Relaxed structures: Si0.375Ge0.625/Si0.875Sn0.125 on Si0.375Ge0.625(001)

Each layer is strained to the substrate's lattice, and an alloy is one quasirandom cell.

A superlattice of the two layers (Ge28Si63Sn5), relaxed in r2SCAN:
96
Lattice="7.8743 0 0 0 7.8743 0 0 0 33.3547" pbc="T T T"
Si 7.861 3.948 0.602
Si 7.835 7.873 0.641
Si 3.945 4.068 0.685
Si 3.971 7.753 0.726
Ge 5.921 3.949 2.034
Ge 1.948 3.997 2.013
Ge 1.948 7.824 2.035
Si 5.92 7.868 2.049
Si 5.903 1.95 3.384
Ge 1.97 1.982 3.404
Si 1.962 5.901 3.476
Ge 5.915 5.933 3.475
Ge 3.97 1.973 4.801
Ge 7.841 1.973 4.809
Si 3.912 5.903 4.818
Ge 0.031 5.904 4.888
Ge 3.962 3.96 6.236
Ge 3.929 7.853 6.214
Ge 0.007 0.021 6.276
Ge 7.849 3.919 6.296
Ge 1.987 0.034 7.694
Ge 1.986 3.904 7.694
Si 5.888 3.94 7.667
Ge 5.888 7.871 7.666
Si 2.004 1.967 9.104
Ge 5.871 1.997 9.074
Ge 1.996 5.908 9.106
Ge 5.877 5.876 9.075
Ge 0.025 1.97 10.481
Si 3.916 1.97 10.478
Si 3.949 5.902 10.501
Ge 7.862 5.902 10.506
Si 3.963 0.007 11.82
Si 3.933 3.927 11.815
Si 7.852 0.001 11.876
Si 0.007 3.933 11.871
Si 5.891 0.03 13.202
Ge 5.89 3.899 13.214
Ge 1.987 3.96 13.232
Ge 1.987 7.844 13.215
Si 5.901 1.932 14.602
Ge 1.976 1.959 14.638
Si 2.013 5.907 14.636
Ge 5.863 5.935 14.584
Ge 3.979 1.951 16.039
Ge 7.836 1.95 16.033
Ge 0.01 5.911 15.96
Si 3.932 5.91 16.026
Si 3.963 3.959 17.382
Si 7.852 3.97 17.358
Si 3.949 7.839 17.415
Si 7.868 7.827 17.392
Si 1.955 3.961 18.654
Si 5.925 3.961 18.748
Si 1.956 7.836 18.723
Si 5.925 7.835 18.758
Si 1.858 1.993 19.935
Si 6.023 1.962 20.041
Si 1.979 5.862 20.083
Si 5.901 5.896 20.154
Si 0.06 1.986 21.429
Sn 3.887 1.983 21.446
Si 0.033 5.876 21.439
Si 3.909 5.866 21.503
Si 0.144 7.858 22.721
Si 0.036 3.944 22.829
Si 3.785 7.763 22.873
Si 3.919 4.019 22.981
Sn 5.945 0.066 24.182
Si 5.956 3.885 24.19
Si 1.932 3.97 24.295
Si 1.916 7.832 24.285
Si 1.856 1.967 25.575
Si 6.035 2.098 25.673
Si 1.938 5.901 25.719
Sn 5.908 5.802 25.838
Si 0.037 2.002 27.089
Sn 3.917 1.996 27.093
Si 0.14 5.896 27.21
Si 3.78 5.891 27.229
Si 0.027 0.01 28.463
Si 0.059 3.947 28.511
Si 3.88 4.028 28.647
Si 3.908 7.795 28.597
Si 5.947 3.978 29.85
Si 5.946 7.844 29.839
Si 1.924 -0.001 29.9
Si 1.925 3.95 29.966
Si 6.019 1.971 31.128
Si 1.848 1.955 31.216
Si 5.938 5.915 31.249
Si 1.936 5.93 31.298
Sn 3.955 1.961 32.625
Si 7.85 1.962 32.621
Si 3.954 5.924 32.604
Si 7.855 5.922 32.643
